Relaxed structures from a DFT study of Cl on Se's site beside a vacancy of Se across the layer in free-standing monolayer 2H-WSe2

They can include metastable forms and reference structures, such as a clean host or a free molecule. Learned potentials proposed many of the starting structures, and made any amorphous part.

A slab (ClSe70W36, charge -1), relaxed in HSE06:
107
Lattice="19.7233 0 0 -9.8616 17.0809 0 0 0 19" pbc="T T F"
Se 3.204 1.849 7.811
Se 6.544 1.888 7.794
Se 9.864 1.894 7.782
Se 13.186 1.903 7.804
Se 4.886 4.716 7.792
Se 8.202 4.736 7.769
Se 11.507 4.742 7.776
Se 14.805 4.737 7.812
Se -0.009 7.526 7.817
Se 3.255 7.543 7.784
Se -3.274 7.555 7.803
Se 6.556 7.583 7.767
Se 9.856 7.595 7.763
Se 13.152 7.591 7.776
Se -4.927 10.437 7.782
Se -1.639 10.414 7.791
Se 1.642 10.417 7.786
Se 4.929 10.439 7.773
Se 8.216 10.458 7.767
Se 11.505 10.457 7.769
Se -6.581 13.317 7.794
Se -3.285 13.283 7.791
Se 0.008 13.28 7.787
Se 3.304 13.297 7.787
Se 6.6 13.338 7.784
Se 9.864 13.339 7.792
Se -4.937 16.135 7.812
Se -1.641 16.13 7.792
Se 1.667 16.139 7.792
Se -8.219 16.23 7.811
Se 4.981 16.172 7.817
Se 16.546 1.94 7.868
Se -1.626 4.625 7.87
Se 1.559 4.562 7.895
Se 8.332 16.298 7.895
W 9.871 -0.001 9.446
W 8.209 2.843 9.436
W 11.508 2.848 9.443
W 6.558 5.682 9.43
W 9.851 5.694 9.425
W 13.139 5.699 9.446
W -4.93 8.537 9.442
W 4.913 8.528 9.428
W 8.209 8.546 9.419
W 11.499 8.549 9.425
W -6.576 11.397 9.436
W -3.282 11.38 9.445
W 0.004 11.377 9.445
W 3.29 11.385 9.436
W 6.576 11.409 9.428
W 9.863 11.408 9.43
W -1.635 14.229 9.449
W 1.653 14.235 9.446
W 13.167 0.005 9.464
W 16.445 0.065 9.513
W 0.183 0.191 9.538
W 1.575 2.593 9.54
W 4.901 2.827 9.466
W 14.805 2.86 9.491
W -0.05 5.651 9.512
W 3.261 5.656 9.465
W 16.43 5.676 9.491
W -1.639 8.521 9.463
W 1.636 8.515 9.452
W -4.923 14.234 9.46
W -8.216 14.271 9.466
W 4.948 14.253 9.453
W 8.237 14.276 9.465
W -6.556 17.071 9.51
W -3.283 17.074 9.46
W -1.601 2.817 9.62
Se 6.575 1.9 11.11
Se 9.858 1.902 11.098
Se 13.137 1.905 11.123
Se 1.632 4.653 11.119
Se 4.922 4.739 11.105
Se 8.208 4.747 11.088
Se 11.487 4.752 11.096
Se 14.761 4.763 11.136
Se -3.3 7.597 11.122
Se 0.002 7.58 11.137
Se 3.281 7.57 11.107
Se 6.567 7.59 11.08
Se 9.85 7.598 11.079
Se 13.134 7.603 11.096
Se -4.936 10.439 11.098
Se -1.639 10.432 11.11
Se 1.651 10.429 11.1
Se 4.937 10.435 11.085
Se 8.216 10.446 11.08
Se 11.498 10.446 11.088
Se -6.576 13.284 11.11
Se -3.275 13.273 11.11
Se 0.011 13.278 11.105
Se 3.299 13.282 11.1
Se 6.59 13.301 11.107
Se 9.862 13.297 11.105
Se -4.897 16.112 11.145
Se -1.628 16.127 11.11
Se 1.651 16.131 11.11
Se 4.94 16.135 11.138
Se 8.292 16.189 11.119
Cl -0.037 1.921 11.237
Se 3.3 1.887 11.186
Se 16.405 1.92 11.204
Se -1.678 4.758 11.201
Se -8.204 16.128 11.184

A slab (ClSe70W36, charge -1, net moment 2 μB), relaxed in HSE06:
107
Lattice="19.7233 0 0 -9.8616 17.0809 0 0 0 19" pbc="T T F"
Se 6.534 1.898 7.812
Se 9.862 1.897 7.797
Se 13.189 1.898 7.812
Se 4.899 4.726 7.819
Se 8.207 4.738 7.792
Se 11.516 4.739 7.792
Se 14.824 4.726 7.819
Se 0 7.544 7.832
Se -3.268 7.556 7.812
Se 3.268 7.556 7.812
Se 6.564 7.584 7.792
Se 9.861 7.591 7.785
Se 13.159 7.585 7.792
Se -4.93 10.438 7.796
Se -1.642 10.424 7.802
Se 1.642 10.424 7.802
Se 4.93 10.438 7.796
Se 8.218 10.45 7.792
Se 11.505 10.45 7.792
Se -6.595 13.319 7.812
Se -3.298 13.292 7.802
Se 0 13.285 7.799
Se 3.298 13.293 7.802
Se 6.595 13.319 7.812
Se 9.862 13.321 7.82
Se -1.656 16.137 7.802
Se 1.656 16.137 7.802
Se -4.971 16.155 7.832
Se 4.972 16.155 7.832
Se 3.167 1.907 7.869
Se 16.556 1.908 7.869
Se -1.593 4.635 7.869
Se 1.593 4.635 7.869
Se -8.287 16.23 7.869
Se 8.287 16.231 7.87
W 9.861 5.691 9.446
W 8.216 8.541 9.446
W 11.507 8.541 9.446
W 3.259 0.015 9.521
W 6.564 0.001 9.472
W 9.862 -0.001 9.456
W 13.159 0.001 9.472
W 16.464 0.016 9.521
W 4.902 2.843 9.493
W 8.209 2.843 9.455
W 11.515 2.844 9.455
W 14.821 2.844 9.493
W -3.271 5.67 9.493
W 0 5.66 9.521
W 3.27 5.669 9.493
W 6.567 5.689 9.457
W 13.156 5.689 9.457
W -4.924 8.533 9.454
W -1.64 8.53 9.472
W 1.64 8.53 9.472
W 4.924 8.533 9.455
W -6.577 11.396 9.454
W -3.287 11.387 9.456
W 0 11.384 9.458
W 3.287 11.387 9.456
W 6.577 11.396 9.455
W 9.862 11.395 9.457
W -4.937 14.241 9.472
W -1.646 14.235 9.458
W 1.646 14.235 9.458
W 4.937 14.242 9.472
W -8.23 14.26 9.493
W 8.23 14.26 9.493
W 0.001 0.095 9.587
W -1.56 2.798 9.587
W 1.56 2.799 9.587
Se 6.573 1.9 11.129
Se 9.862 1.9 11.111
Se 13.151 1.9 11.129
Se 4.935 4.746 11.136
Se 8.219 4.744 11.11
Se 11.504 4.744 11.11
Se 14.788 4.747 11.136
Se -3.289 7.588 11.129
Se 0 7.592 11.144
Se 3.288 7.588 11.129
Se 6.575 7.592 11.11
Se 9.862 7.591 11.103
Se 13.148 7.592 11.11
Se -4.933 10.436 11.111
Se -1.645 10.439 11.12
Se 1.645 10.439 11.12
Se 4.933 10.436 11.111
Se 8.218 10.437 11.11
Se 11.506 10.437 11.11
Se -6.577 13.284 11.129
Se -3.287 13.283 11.12
Se 0 13.284 11.116
Se 3.287 13.283 11.12
Se 6.577 13.285 11.129
Se 9.862 13.28 11.136
Se -4.929 16.13 11.145
Se -1.642 16.132 11.12
Se 1.642 16.132 11.12
Se 4.93 16.131 11.145
Cl 0 1.898 11.215
Se 3.284 1.902 11.194
Se 16.439 1.903 11.194
Se -1.647 4.739 11.194
Se 1.647 4.739 11.194
Se -8.223 16.131 11.194
Se 8.224 16.131 11.194

A slab (ClSe70W36, charge -1), relaxed in HSE06:
107
Lattice="19.7233 0 0 -9.8616 17.0809 0 0 0 19" pbc="T T F"
Se 3.2 1.85 7.809
Se 6.542 1.888 7.792
Se 9.863 1.895 7.781
Se 13.185 1.904 7.803
Se 4.884 4.716 7.789
Se 8.201 4.736 7.767
Se 11.506 4.742 7.775
Se 14.804 4.738 7.811
Se -0.012 7.527 7.815
Se 3.253 7.544 7.781
Se -3.275 7.556 7.802
Se 6.555 7.584 7.764
Se 9.854 7.596 7.761
Se 13.151 7.592 7.775
Se -4.929 10.438 7.781
Se -1.641 10.415 7.79
Se 1.639 10.418 7.785
Se 4.927 10.44 7.771
Se 8.214 10.459 7.765
Se 11.503 10.457 7.767
Se -6.583 13.317 7.792
Se -3.286 13.284 7.79
Se 0.006 13.281 7.786
Se 3.302 13.298 7.785
Se 6.598 13.338 7.782
Se 9.862 13.34 7.79
Se -4.939 16.136 7.81
Se -1.642 16.131 7.79
Se 1.665 16.14 7.791
Se -8.221 16.231 7.809
Se 4.979 16.173 7.815
Se 16.546 1.941 7.867
Se -1.627 4.626 7.867
Se 1.556 4.564 7.892
Se 8.33 16.298 7.892
W 9.869 -0.001 9.444
W 8.207 2.844 9.434
W 11.507 2.849 9.441
W 6.556 5.683 9.427
W 9.849 5.695 9.424
W 13.138 5.699 9.445
W 4.911 8.528 9.426
W 8.207 8.547 9.417
W 14.791 8.537 9.441
W 11.497 8.55 9.424
W -6.578 11.398 9.435
W -3.284 11.38 9.444
W 0.002 11.378 9.444
W 3.288 11.386 9.434
W 6.574 11.41 9.426
W 9.861 11.409 9.428
W -1.637 14.229 9.448
W 1.652 14.236 9.444
W 13.165 0.006 9.462
W 16.444 0.065 9.511
W 0.181 0.192 9.536
W 1.569 2.594 9.536
W 4.898 2.828 9.463
W 14.804 2.861 9.49
W -0.052 5.653 9.51
W 3.259 5.657 9.461
W 16.429 5.676 9.49
W -1.641 8.522 9.462
W 1.634 8.516 9.45
W -4.925 14.234 9.458
W -8.218 14.272 9.463
W 4.947 14.254 9.451
W 8.235 14.277 9.462
W -6.559 17.072 9.508
W -3.285 17.075 9.458
W -1.598 2.818 9.618
Se 6.573 1.901 11.108
Se 9.856 1.903 11.097
Se 13.136 1.906 11.121
Se 1.63 4.654 11.117
Se 4.919 4.74 11.102
Se 8.205 4.748 11.086
Se 11.485 4.752 11.095
Se 14.76 4.763 11.135
Se -3.301 7.598 11.121
Se 0 7.58 11.135
Se 3.279 7.57 11.104
Se 6.565 7.591 11.078
Se 9.848 7.599 11.078
Se 13.132 7.604 11.095
Se -4.938 10.44 11.097
Se -1.641 10.432 11.108
Se 1.65 10.429 11.098
Se 4.935 10.435 11.083
Se 8.214 10.447 11.078
Se 11.496 10.447 11.087
Se -6.578 13.285 11.108
Se -3.277 13.274 11.109
Se 0.01 13.279 11.104
Se 3.297 13.283 11.099
Se 6.588 13.302 11.105
Se 9.86 13.297 11.102
Se -4.899 16.113 11.143
Se -1.63 16.128 11.109
Se 1.649 16.132 11.109
Se 4.939 16.136 11.136
Se 8.29 16.189 11.117
Cl -0.038 1.92 11.239
Se 3.297 1.888 11.182
Se 16.405 1.92 11.2
Se -1.679 4.758 11.199
Se -8.206 16.129 11.182

A slab (ClSe70W36, charge -2, net moment 1 μB), relaxed in r2SCAN+rVV10:
107
Lattice="19.7951 0 0 -9.8975 17.143 0 0 0 19" pbc="T T F"
Se 3.213 1.886 7.719
Se 6.57 1.894 7.682
Se 9.901 1.902 7.683
Se 13.238 1.908 7.709
Se 4.909 4.736 7.687
Se 8.233 4.753 7.67
Se 11.552 4.757 7.679
Se 14.863 4.75 7.722
Se -0.011 7.543 7.724
Se -3.283 7.578 7.708
Se 3.262 7.577 7.677
Se 6.578 7.614 7.664
Se 9.891 7.621 7.664
Se 13.202 7.615 7.679
Se -1.645 10.448 7.692
Se -4.946 10.471 7.683
Se 1.644 10.454 7.684
Se 4.942 10.478 7.669
Se 8.24 10.494 7.664
Se 11.545 10.491 7.669
Se -3.298 13.329 7.687
Se 0.007 13.327 7.683
Se 3.313 13.346 7.684
Se -6.605 13.36 7.681
Se 6.614 13.384 7.677
Se 9.898 13.378 7.687
Se -4.96 16.195 7.697
Se -1.647 16.188 7.687
Se 1.674 16.198 7.692
Se 5.007 16.235 7.724
Se -8.276 16.272 7.718
Se 16.621 1.948 7.794
Se -1.626 4.63 7.793
Se 1.559 4.562 7.803
Se 8.373 16.366 7.803
W 8.232 2.847 9.337
W 11.551 2.857 9.348
W 6.579 5.708 9.329
W 9.889 5.714 9.329
W 4.924 8.561 9.328
W 8.236 8.576 9.32
W 11.541 8.577 9.329
W 14.847 8.565 9.348
W -6.599 11.444 9.337
W -3.294 11.42 9.346
W 0.002 11.42 9.347
W 3.298 11.427 9.336
W 9.891 11.445 9.329
W 6.593 11.452 9.328
W -1.642 14.279 9.347
W 1.656 14.285 9.347
W 0.008 17.14 9.346
W 13.215 0.002 9.37
W 16.509 0.063 9.431
W 0.205 0.279 9.426
W 1.508 2.538 9.427
W 4.941 2.847 9.363
W 14.856 2.869 9.406
W -0.049 5.668 9.432
W 3.277 5.686 9.356
W 13.188 5.717 9.354
W 16.49 5.696 9.406
W 1.64 8.547 9.355
W -1.644 8.551 9.37
W -8.245 14.295 9.363
W -4.947 14.285 9.354
W 4.963 14.303 9.356
W 8.259 14.316 9.356
W -6.588 17.135 9.389
W -3.299 17.139 9.354
W -1.581 2.817 9.556
Se 6.596 1.899 11.019
Se 9.89 1.906 11.002
Se 13.181 1.908 11.035
Se 1.643 4.667 11.028
Se 4.938 4.759 11.004
Se 8.234 4.764 10.991
Se 11.527 4.767 11.005
Se -3.312 7.628 11.034
Se 0.005 7.609 11.048
Se 3.29 7.597 11.013
Se 6.587 7.62 10.984
Se 9.883 7.625 10.985
Se 13.181 7.631 11.005
Se -4.956 10.479 11.002
Se -1.646 10.472 11.016
Se 1.655 10.468 11.005
Se 4.951 10.473 10.988
Se 8.239 10.483 10.984
Se 11.537 10.485 10.99
Se -6.597 13.335 11.019
Se -3.292 13.325 11.009
Se 0.007 13.327 11.009
Se 3.308 13.329 11.005
Se 6.611 13.349 11.013
Se 9.892 13.341 11.004
Se -4.931 16.178 11.036
Se -1.641 16.185 11.01
Se 1.653 16.186 11.016
Se 4.958 16.189 11.048
Se 8.325 16.241 11.027
Se 3.295 1.894 11.07
Se 16.463 1.926 11.121
Se -1.686 4.777 11.122
Se 14.814 4.779 11.052
Se -8.243 16.196 11.07
Cl -0.105 1.964 11.336

A slab (ClSe70W36, charge -2, net moment 3 μB), relaxed in r2SCAN+rVV10:
107
Lattice="19.7951 0 0 -9.8975 17.143 0 0 0 19" pbc="T T F"
Se 6.557 1.903 7.794
Se 9.898 1.902 7.783
Se 13.243 1.903 7.796
Se 4.916 4.74 7.808
Se 14.883 4.74 7.808
Se 8.238 4.753 7.778
Se 11.56 4.753 7.779
Se -3.275 7.58 7.796
Se 0.001 7.564 7.822
Se 3.279 7.579 7.797
Se 6.59 7.611 7.778
Se 9.899 7.618 7.768
Se 13.21 7.611 7.779
Se -4.947 10.476 7.784
Se -1.646 10.459 7.79
Se 1.65 10.46 7.79
Se 4.951 10.475 7.786
Se 8.25 10.487 7.778
Se 11.549 10.489 7.779
Se -3.309 13.341 7.789
Se 0.002 13.332 7.785
Se 3.313 13.34 7.79
Se -6.619 13.37 7.795
Se 6.622 13.37 7.797
Se 9.899 13.372 7.808
Se -4.995 16.216 7.824
Se -1.662 16.194 7.789
Se 1.666 16.195 7.79
Se 4.996 16.216 7.823
Se 3.173 1.916 7.856
Se 16.627 1.914 7.858
Se -1.593 4.644 7.856
Se 1.599 4.647 7.854
Se -8.323 16.294 7.858
Se 8.321 16.291 7.854
W 8.234 2.849 9.441
W 11.563 2.847 9.441
W 6.591 5.708 9.444
W 9.898 5.714 9.431
W 13.208 5.707 9.444
W -4.934 8.561 9.441
W 4.94 8.557 9.442
W 8.25 8.57 9.432
W 11.547 8.57 9.431
W -6.6 11.444 9.442
W -3.298 11.428 9.444
W 0.002 11.426 9.447
W 3.3 11.428 9.445
W 6.606 11.443 9.442
W 9.899 11.437 9.445
W -1.649 14.285 9.446
W 1.652 14.284 9.447
W 0 17.141 9.444
W 3.261 0.022 9.512
W 6.589 0.006 9.46
W 13.21 0.005 9.46
W 16.537 0.017 9.513
W 4.922 2.849 9.481
W 14.879 2.848 9.481
W -3.275 5.689 9.481
W 0.004 5.67 9.512
W 3.28 5.688 9.482
W -1.647 8.556 9.46
W 1.648 8.556 9.461
W -8.255 14.312 9.482
W -4.959 14.29 9.46
W 4.96 14.293 9.461
W 8.26 14.315 9.482
W -0.007 0.114 9.573
W -1.541 2.796 9.572
W 1.549 2.802 9.573
Se 6.597 1.906 11.122
Se 9.898 1.906 11.098
Se 13.203 1.906 11.121
Se 4.953 4.761 11.124
Se 8.25 4.759 11.096
Se 11.548 4.759 11.095
Se 14.846 4.762 11.124
Se -3.298 7.612 11.121
Se 0.001 7.614 11.133
Se 3.301 7.612 11.121
Se 6.601 7.618 11.097
Se 9.899 7.617 11.092
Se 13.199 7.618 11.095
Se -4.951 10.474 11.098
Se -1.649 10.474 11.108
Se 1.653 10.475 11.109
Se 4.954 10.472 11.097
Se 8.25 10.473 11.098
Se 11.55 10.474 11.097
Se -6.601 13.334 11.123
Se -3.298 13.331 11.109
Se 0.001 13.332 11.107
Se 3.301 13.33 11.11
Se 6.604 13.334 11.121
Se 9.899 13.329 11.125
Se -4.951 16.192 11.131
Se -1.648 16.189 11.109
Se 1.651 16.19 11.109
Se 4.952 16.191 11.134
Cl 0.005 1.902 11.232
Se 3.29 1.915 11.182
Se 16.511 1.913 11.182
Se -1.651 4.745 11.183
Se 1.657 4.748 11.185
Se -8.263 16.194 11.182
Se 8.263 16.19 11.186

A slab (ClSe70W36, charge +1), relaxed in rev-vdW-DF2:
107
Lattice="19.8263 0 0 -9.9132 17.1701 0 0 0 19" pbc="T T F"
Se 9.913 7.631 7.75
Se 3.177 1.919 7.838
Se 6.57 1.909 7.777
Se 9.913 1.908 7.765
Se 13.256 1.909 7.777
Se 16.649 1.919 7.838
Se -1.599 4.652 7.838
Se 1.599 4.652 7.838
Se 4.931 4.754 7.779
Se 8.252 4.765 7.757
Se 11.574 4.765 7.757
Se 14.895 4.754 7.779
Se -3.287 7.596 7.777
Se 0 7.575 7.8
Se 3.287 7.596 7.777
Se 6.601 7.625 7.757
Se 13.225 7.625 7.757
Se -4.957 10.492 7.765
Se -1.651 10.476 7.774
Se 1.651 10.476 7.774
Se 4.957 10.492 7.765
Se 8.262 10.502 7.758
Se 11.565 10.502 7.757
Se -6.63 13.386 7.777
Se -3.318 13.363 7.774
Se 0 13.354 7.772
Se 3.318 13.363 7.774
Se 6.63 13.386 7.777
Se 9.913 13.383 7.779
Se -5.005 16.243 7.8
Se -1.667 16.222 7.774
Se 1.667 16.222 7.774
Se 5.005 16.243 7.8
Se -8.335 16.32 7.838
Se 8.335 16.319 7.838
W 9.913 0.003 9.448
W 8.25 2.861 9.443
W 11.576 2.861 9.443
W 6.602 5.719 9.444
W 9.913 5.722 9.434
W 13.224 5.719 9.444
W -4.951 8.575 9.443
W 4.951 8.575 9.443
W 8.26 8.585 9.434
W 11.566 8.585 9.433
W -3.307 11.444 9.448
W 3.307 11.444 9.448
W -6.614 11.455 9.443
W 6.614 11.455 9.443
W 9.913 11.454 9.444
W 3.258 0.026 9.508
W 6.591 0.008 9.461
W 13.235 0.007 9.461
W 16.568 0.026 9.508
W 4.925 2.862 9.475
W 14.901 2.862 9.475
W -3.29 5.695 9.475
W 0 5.669 9.507
W 3.29 5.695 9.475
W -1.65 8.565 9.461
W 1.65 8.565 9.461
W 0 11.44 9.451
W -8.278 14.335 9.475
W -4.972 14.319 9.461
W -1.657 14.311 9.451
W 1.657 14.311 9.451
W 4.973 14.319 9.461
W 8.278 14.334 9.475
W 0 0.148 9.558
W -1.524 2.787 9.558
W 1.523 2.787 9.558
Se 6.604 1.914 11.138
Se 9.913 1.913 11.122
Se 13.222 1.914 11.138
Se 4.963 4.773 11.144
Se 8.263 4.771 11.12
Se 11.563 4.771 11.12
Se 14.863 4.773 11.144
Se -3.308 7.623 11.138
Se 3.308 7.623 11.138
Se 6.612 7.631 11.12
Se 9.913 7.631 11.114
Se 13.215 7.631 11.12
Se -4.962 10.489 11.122
Se -1.655 10.488 11.131
Se 1.655 10.488 11.131
Se 4.962 10.489 11.122
Se 8.262 10.489 11.12
Se 11.564 10.489 11.12
Se 9.913 13.346 11.144
Se -6.617 13.354 11.138
Se -3.309 13.353 11.131
Se 0 13.354 11.129
Se 3.309 13.353 11.131
Se 6.617 13.354 11.139
Se -1.654 16.22 11.131
Se 1.654 16.22 11.131
Se 3.278 1.932 11.187
Se 16.548 1.932 11.187
Se -1.661 4.733 11.186
Se 1.661 4.733 11.187
Se 0 7.621 11.153
Se -8.296 16.226 11.187
Se -4.965 16.22 11.153
Se 4.965 16.22 11.153
Se 8.296 16.226 11.187
Cl 0 1.907 11.25

A slab (ClSe70W36, net moment 1 μB), relaxed in rev-vdW-DF2:
107
Lattice="19.8263 0 0 -9.9132 17.1701 0 0 0 19" pbc="T T F"
Se 3.196 1.889 7.817
Se 6.573 1.904 7.779
Se 9.914 1.907 7.768
Se 13.256 1.913 7.785
Se 16.638 1.937 7.847
Se -1.619 4.658 7.845
Se 4.922 4.747 7.779
Se 8.25 4.763 7.757
Se 11.572 4.766 7.763
Se 14.891 4.758 7.793
Se -3.29 7.596 7.785
Se -0.004 7.571 7.802
Se 3.28 7.59 7.772
Se 6.597 7.624 7.755
Se 9.911 7.632 7.751
Se 13.224 7.627 7.763
Se -4.955 10.493 7.768
Se -1.649 10.473 7.776
Se 1.651 10.475 7.771
Se 4.957 10.493 7.761
Se 8.262 10.507 7.755
Se 11.566 10.506 7.757
Se -6.623 13.387 7.78
Se -3.31 13.359 7.777
Se 0.004 13.353 7.772
Se 3.319 13.365 7.771
Se 6.633 13.397 7.772
Se 9.916 13.395 7.779
Se -4.984 16.232 7.799
Se -1.658 16.22 7.776
Se 1.671 16.224 7.775
Se -8.298 16.318 7.816
Se 5.008 16.25 7.802
Se 1.587 4.619 7.854
Se 8.361 16.347 7.856
W 9.918 0.001 9.45
W 8.25 2.859 9.443
W 11.572 2.862 9.447
W 6.597 5.715 9.44
W 9.908 5.723 9.434
W -4.954 8.579 9.448
W 4.944 8.574 9.437
W 8.256 8.588 9.429
W 11.563 8.589 9.434
W 3.307 11.446 9.443
W -6.612 11.457 9.444
W 6.613 11.463 9.437
W 9.915 11.46 9.44
W 1.66 14.311 9.45
W 3.288 0.008 9.511
W 6.601 0.001 9.464
W 13.235 0.007 9.464
W 16.558 0.043 9.51
W 0.092 0.171 9.547
W 1.544 2.697 9.545
W 4.924 2.851 9.473
W 14.891 2.867 9.489
W -0.02 5.672 9.51
W 3.285 5.691 9.472
W 13.217 5.724 9.451
W 16.529 5.703 9.49
W -1.649 8.567 9.465
W 1.649 8.565 9.457
W -3.303 11.443 9.45
W 0.002 11.439 9.45
W -8.268 14.341 9.474
W -4.961 14.315 9.464
W -1.651 14.308 9.453
W 4.973 14.322 9.457
W 8.279 14.341 9.472
W -1.582 2.826 9.596
Se 6.605 1.912 11.138
Se 9.91 1.912 11.124
Se 13.212 1.913 11.145
Se 4.955 4.769 11.137
Se 8.256 4.772 11.118
Se 11.556 4.774 11.123
Se -3.312 7.634 11.145
Se 3.303 7.617 11.134
Se 6.606 7.631 11.112
Se 9.907 7.635 11.111
Se 13.209 7.638 11.123
Se -4.962 10.493 11.124
Se -1.65 10.488 11.133
Se 1.658 10.487 11.127
Se 4.962 10.489 11.114
Se 8.26 10.495 11.112
Se 11.561 10.495 11.118
Se -3.301 13.349 11.134
Se -6.614 13.355 11.138
Se 0.006 13.351 11.129
Se 3.313 13.353 11.127
Se 6.62 13.362 11.134
Se 9.913 13.355 11.138
Se -1.646 16.216 11.133
Se 1.658 16.217 11.133
Cl -0.027 1.921 11.249
Se 3.29 1.917 11.194
Se 16.516 1.925 11.213
Se 1.652 4.707 11.163
Se -1.67 4.769 11.215
Se 14.853 4.779 11.156
Se 0.004 7.619 11.153
Se -8.274 16.221 11.196
Se -4.945 16.21 11.162
Se 4.97 16.22 11.153
Se 8.315 16.247 11.164

A slab (ClSe70W36, charge -1), relaxed in rev-vdW-DF2:
107
Lattice="19.8263 0 0 -9.9132 17.1701 0 0 0 19" pbc="T T F"
Se 8.245 4.761 7.748
Se 6.59 7.623 7.747
Se 9.907 7.635 7.742
Se 8.258 10.514 7.747
Se 11.565 10.512 7.748
Se 3.222 1.864 7.786
Se 6.579 1.898 7.771
Se 9.916 1.905 7.761
Se 13.256 1.912 7.78
Se 16.634 1.948 7.844
Se -1.632 4.651 7.845
Se 4.911 4.74 7.773
Se 11.568 4.766 7.755
Se 14.884 4.761 7.79
Se -3.289 7.596 7.78
Se -0.008 7.567 7.795
Se 3.271 7.585 7.761
Se 13.222 7.631 7.755
Se -4.953 10.492 7.761
Se -1.647 10.468 7.77
Se 1.65 10.472 7.765
Se 4.954 10.494 7.753
Se 0.008 13.35 7.766
Se -6.615 13.386 7.77
Se -3.302 13.353 7.769
Se 3.321 13.367 7.765
Se 6.632 13.407 7.761
Se 9.916 13.41 7.773
Se -4.963 16.22 7.787
Se -1.649 16.215 7.769
Se 1.676 16.224 7.77
Se -8.264 16.311 7.787
Se 5.008 16.255 7.795
Se 1.567 4.586 7.873
Se 8.376 16.382 7.872
W 9.922 -0.002 9.443
W 8.25 2.857 9.434
W 11.571 2.862 9.44
W 6.592 5.712 9.429
W 9.903 5.723 9.423
W 13.21 5.728 9.444
W -4.954 8.58 9.44
W 4.936 8.573 9.427
W 8.251 8.591 9.418
W 11.56 8.594 9.423
W -3.299 11.44 9.443
W 0.003 11.438 9.444
W 3.306 11.446 9.435
W -6.61 11.459 9.434
W 6.609 11.471 9.427
W 9.914 11.468 9.429
W -1.644 14.304 9.446
W 1.662 14.31 9.444
W 13.236 0.005 9.461
W 16.531 0.065 9.51
W 0.187 0.2 9.531
W 1.576 2.6 9.532
W 4.927 2.838 9.465
W 14.882 2.874 9.489
W -0.051 5.682 9.51
W 3.276 5.692 9.463
W 16.517 5.707 9.489
W -1.647 8.566 9.461
W 1.645 8.561 9.451
W -8.255 14.346 9.465
W -4.95 14.309 9.456
W 4.973 14.326 9.451
W 8.274 14.35 9.463
W -6.592 17.161 9.502
W -3.301 17.164 9.456
W -1.603 2.831 9.611
Se 6.61 1.908 11.129
Se 9.91 1.912 11.115
Se 13.206 1.915 11.141
Se 1.642 4.674 11.131
Se 4.946 4.763 11.122
Se 8.251 4.772 11.106
Se 11.549 4.776 11.113
Se -3.316 7.637 11.141
Se 3.297 7.612 11.127
Se 6.6 7.63 11.098
Se 9.902 7.638 11.097
Se 13.204 7.643 11.113
Se -4.962 10.493 11.115
Se -1.648 10.486 11.128
Se 1.66 10.485 11.119
Se 4.962 10.49 11.103
Se 8.258 10.501 11.098
Se 11.558 10.501 11.106
Se -3.293 13.344 11.127
Se 0.011 13.348 11.123
Se -6.609 13.354 11.129
Se 3.315 13.352 11.119
Se 6.622 13.37 11.127
Se 9.913 13.368 11.122
Se -1.637 16.212 11.127
Se 1.66 16.216 11.128
Se 8.339 16.274 11.13
Se 3.316 1.895 11.201
Se 16.496 1.933 11.217
Se -1.687 4.778 11.216
Se 14.84 4.787 11.155
Se 0.003 7.619 11.155
Se -8.245 16.214 11.2
Se -4.926 16.198 11.16
Se 4.968 16.22 11.155
Cl -0.044 1.934 11.258
